Relaxed structures: In0.6875Ga0.3125As/In0.6875Al0.3125As on In0.6875Ga0.3125As(001)

Each layer is strained to the substrate's lattice, and an alloy is one quasirandom cell.

A superlattice of the two layers (Al6As48Ga6In36), relaxed in r2SCAN:
96
Lattice="8.4146 0 0 0 8.4146 0 0 0 35.7129" pbc="T T T"
In 0.011 4.197 0.668
In 4.198 4.197 0.717
In 0.01 0.009 0.792
Ga 4.197 0.008 0.757
As 2.223 0.01 2.229
As 6.192 0.018 2.2
As 2.091 4.2 2.238
As 6.324 4.19 2.208
In 6.275 6.304 3.72
In 2.145 2.112 3.795
In 6.271 2.112 3.782
In 2.148 6.304 3.773
As 8.395 6.321 5.226
As 8.412 2.097 5.28
As 4.238 6.208 5.348
As 4.212 2.215 5.401
Ga 4.231 4.236 6.815
In 8.391 4.232 6.796
In 4.231 8.397 6.792
In 8.386 8.393 6.793
As 2.207 4.308 8.213
As 6.206 4.209 8.302
As 2.102 8.318 8.281
As 6.308 0.002 8.37
In 2.135 2.118 9.668
Ga 6.271 2.111 9.678
Ga 2.14 6.304 9.659
Ga 6.28 6.306 9.669
As 0.003 6.269 10.945
As 8.312 2.144 11.034
As 4.302 2.021 11.143
As 4.21 6.387 11.055
Ga 4.234 8.388 12.51
In 8.396 8.389 12.483
In 4.229 4.228 12.563
In 8.389 4.233 12.593
As 2.201 8.409 13.903
As 6.219 8.383 13.955
As 2.119 4.208 14.088
As 6.292 4.225 14.144
In 2.147 2.041 15.543
In 6.268 2.038 15.565
In 2.148 6.369 15.553
In 6.269 6.367 15.615
As 0.009 2.055 17.038
As 0.018 6.355 17.067
As 4.199 1.982 17.165
As 4.189 6.429 17.193
In 0.012 4.196 18.532
Al 4.198 0.007 18.622
In 4.198 4.197 18.58
In 0.01 0.007 18.656
As 2.224 0.008 20.089
As 6.192 0.017 20.059
As 2.092 4.199 20.104
As 6.325 4.19 20.072
In 6.274 2.108 21.642
In 2.145 6.307 21.637
In 6.277 6.306 21.584
In 2.143 2.108 21.658
As 8.411 2.097 23.144
As 8.395 6.32 23.093
As 4.237 6.204 23.21
As 4.214 2.21 23.261
Al 4.229 4.229 24.666
In 8.387 4.23 24.663
In 4.233 8.395 24.655
In 8.385 8.395 24.659
As 2.211 4.313 26.069
As 2.102 8.313 26.147
As 6.309 0.001 26.244
As 6.197 4.21 26.165
In 2.14 2.121 27.523
Al 6.277 2.116 27.528
Al 2.136 6.299 27.52
Al 6.28 6.301 27.524
As 0.001 6.268 28.786
As 8.313 2.143 28.882
As 4.209 6.397 28.897
As 4.312 2.018 28.994
In 8.395 8.387 30.333
In 4.228 4.232 30.407
In 8.392 4.234 30.443
Al 4.228 8.391 30.364
As 2.199 8.408 31.751
As 6.215 8.385 31.801
As 2.121 4.21 31.938
As 6.29 4.226 31.991
In 2.144 2.039 33.391
In 6.271 2.037 33.412
In 2.145 6.372 33.405
In 6.272 6.371 33.463
As 0.008 2.057 34.888
As 0.018 6.356 34.917
As 4.198 1.985 35.01
As 4.191 6.427 35.039
